Relaxed crystal structures

Cu3AsSe2S2 (C2), relaxed in HSE06:
{"group": "C2", "cell": {"a": 12.005, "b": 5.446, "c": 5.458, "beta": 116.36}, "sites": [["Cu", "2a", 0, 0, 0], ["Cu", "4c", 0.2503, 0.484, 0.2794], ["As", "2b", 0, 0.471, 0.5], ["Se", "4c", 0.1287, 0.7234, 0.8709], ["S", "4c", 0.1212, 0.2396, 0.3796]]}

RhCuAs (Pnma), relaxed in HSE06:
{"group": "Pnma", "cell": {"a": 6.362, "b": 3.953, "c": 7.004}, "sites": [["Rh", "4c", 0.8468, 0.25, 0.022], ["Cu", "4c", 0.9462, 0.25, 0.6262], ["As", "4c", 0.2098, 0.25, 0.1598]]}

Ca2PtCuAs2 (P-6m2), relaxed in HSE06:
{"group": "P-6m2", "cell": {"a": 4.19, "c": 8.299}, "sites": [["Ca", "2g", 0, 0, 0.2531], ["Cu", "1c", "1/3", "2/3", 0], ["As", "1e", "2/3", "1/3", 0], ["Pt", "1f", "2/3", "1/3", 0.5], ["As", "1d", "1/3", "2/3", 0.5]]}

Ca6IrCu5As6 (P-62m), relaxed in HSE06:
{"group": "P-62m", "cell": {"a": 7.193, "c": 8.208}, "sites": [["Ir", "1a", 0, 0, 0], ["Cu", "2c", "1/3", "2/3", 0], ["As", "3f", 0.3371, 0, 0], ["As", "1b", 0, 0, 0.5], ["As", "2d", "1/3", "2/3", 0.5], ["Cu", "3g", 0.3355, 0, 0.5], ["Ca", "6i", 0.6759, 0, 0.2522]]}

Ca6RhCu5As6 (P-62m), relaxed in HSE06:
{"group": "P-62m", "cell": {"a": 7.201, "c": 8.163}, "sites": [["Rh", "1a", 0, 0, 0], ["Cu", "2c", "1/3", "2/3", 0], ["As", "3f", 0.3367, 0, 0], ["As", "1b", 0, 0, 0.5], ["As", "2d", "1/3", "2/3", 0.5], ["Cu", "3g", 0.3353, 0, 0.5], ["Ca", "6i", 0.675, 0, 0.2514]]}

Sr6RhCu5As6 (P-62m), relaxed in HSE06:
{"group": "P-62m", "cell": {"a": 7.341, "c": 8.738}, "sites": [["Rh", "1a", 0, 0, 0], ["Cu", "2c", "1/3", "2/3", 0], ["As", "3f", 0.3348, 0, 0], ["As", "1b", 0, 0, 0.5], ["As", "2d", "1/3", "2/3", 0.5], ["Cu", "3g", 0.3354, 0, 0.5], ["Sr", "6i", 0.6745, 0, 0.2507]]}

Ca12RhCu11As12 (P-62m), relaxed in HSE06:
{"group": "P-62m", "cell": {"a": 7.232, "c": 16.068}, "sites": [["Rh", "1a", 0, 0, 0], ["Cu", "2c", "1/3", "2/3", 0], ["As", "3f", 0.3379, 0, 0], ["As", "2e", 0, 0, 0.2559], ["As", "4h", "1/3", "2/3", 0.2517], ["Cu", "6i", 0.3344, 0, 0.2507], ["Cu", "1b", 0, 0, 0.5], ["Cu", "2d", "1/3", "2/3", 0.5], ["As", "3g", 0.3334, 0, 0.5], ["Ca", "6i", 0.676, 0, 0.1239], ["Ca", "6i", 0.6664, 0, 0.3749]]}

Ca6RhCu3Zn2As6 (P-62m), relaxed in HSE06:
{"group": "P-62m", "cell": {"a": 7.314, "c": 8.04}, "sites": [["Rh", "1a", 0, 0, 0], ["Zn", "2c", "1/3", "2/3", 0], ["As", "3f", 0.3377, 0, 0], ["As", "1b", 0, 0, 0.5], ["As", "2d", "1/3", "2/3", 0.5], ["Cu", "3g", 0.3382, 0, 0.5], ["Ca", "6i", 0.6838, 0, 0.2525]]}

Ca3Cu2ZnAs3 (P-62m), relaxed in HSE06:
{"group": "P-62m", "cell": {"a": 7.213, "c": 8.326}, "sites": [["Cu", "1a", 0, 0, 0], ["Zn", "2c", "1/3", "2/3", 0], ["As", "3f", 0.3307, 0, 0], ["As", "1b", 0, 0, 0.5], ["As", "2d", "1/3", "2/3", 0.5], ["Cu", "3g", 0.3327, 0, 0.5], ["Ca", "6i", 0.665, 0, 0.2623]]}

Ca6NiCu5As6 (P-62m), relaxed in HSE06:
{"group": "P-62m", "cell": {"a": 7.194, "c": 8.029}, "sites": [["Ni", "1a", 0, 0, 0], ["Cu", "2c", "1/3", "2/3", 0], ["As", "3f", 0.3278, 0, 0], ["As", "1b", 0, 0, 0.5], ["As", "2d", "1/3", "2/3", 0.5], ["Cu", "3g", 0.3344, 0, 0.5], ["Ca", "6i", 0.6715, 0, 0.2484]]}

Ca2NiCuAs2 (P-6m2), relaxed in BEEF-vdW:
{"group": "P-6m2", "cell": {"a": 4.128, "c": 8.316}, "sites": [["Ca", "2g", 0, 0, 0.2566], ["Cu", "1c", "1/3", "2/3", 0], ["As", "1e", "2/3", "1/3", 0], ["Ni", "1f", "2/3", "1/3", 0.5], ["As", "1d", "1/3", "2/3", 0.5]]}

Li2Ca6NiCu3As6 (P-62m), relaxed in BEEF-vdW:
{"group": "P-62m", "cell": {"a": 7.344, "c": 8.007}, "sites": [["Ni", "1a", 0, 0, 0], ["Li", "2c", "1/3", "2/3", 0], ["As", "3f", 0.3286, 0, 0], ["As", "1b", 0, 0, 0.5], ["As", "2d", "1/3", "2/3", 0.5], ["Cu", "3g", 0.3366, 0, 0.5], ["Ca", "6i", 0.6779, 0, 0.2469]]}

Ca12NiCu11As12 (P-62m), relaxed in HSE06:
{"group": "P-62m", "cell": {"a": 7.223, "c": 15.953}, "sites": [["Ni", "1a", 0, 0, 0], ["Cu", "2c", "1/3", "2/3", 0], ["As", "3f", 0.3286, 0, 0], ["As", "2e", 0, 0, 0.2533], ["As", "4h", "1/3", "2/3", 0.2505], ["Cu", "6i", 0.3339, 0, 0.2489], ["Cu", "1b", 0, 0, 0.5], ["Cu", "2d", "1/3", "2/3", 0.5], ["As", "3g", 0.3334, 0, 0.5], ["Ca", "6i", 0.6726, 0, 0.1218], ["Ca", "6i", 0.6665, 0, 0.374]]}

Ca6NiCu5As6 (P-62m), relaxed in HSE06:
{"group": "P-62m", "cell": {"a": 7.131, "c": 8.304}, "sites": [["Ni", "1a", 0, 0, 0], ["Cu", "2c", "1/3", "2/3", 0], ["As", "3f", 0.3281, 0, 0], ["Cu", "1b", 0, 0, 0.5], ["Cu", "2d", "1/3", "2/3", 0.5], ["As", "3g", 0.3341, 0, 0.5], ["Ca", "6i", 0.6716, 0, 0.2471]]}

Ca6NiCu5As6 (Amm2), relaxed in HSE06:
{"group": "Amm2", "cell": {"a": 8.089, "b": 12.555, "c": 7.252}, "sites": [["As", "2a", 0, 0, 0.012], ["Cu", "4d", 0, 0.3376, -0.0109], ["Ni", "2a", 0, 0, 0.315], ["As", "4d", 0, 0.3231, 0.3161], ["As", "2b", 0.5, 0, -0.0189], ["As", "4e", 0.5, 0.3338, -0.0164], ["Cu", "2b", 0.5, 0, 0.3191], ["Cu", "4e", 0.5, 0.3334, 0.3161], ["Ca", "4c", 0.2453, 0, 0.656], ["Ca", "8f", 0.2563, 0.3369, 0.6494]]}

Ca2NiCuAs2 (P-6m2), relaxed in HSE06:
{"group": "P-6m2", "cell": {"a": 4.075, "c": 8.258}, "sites": [["Ca", "2g", 0, 0, 0.2567], ["Cu", "1c", "1/3", "2/3", 0], ["As", "1e", "2/3", "1/3", 0], ["Ni", "1f", "2/3", "1/3", 0.5], ["As", "1d", "1/3", "2/3", 0.5]]}
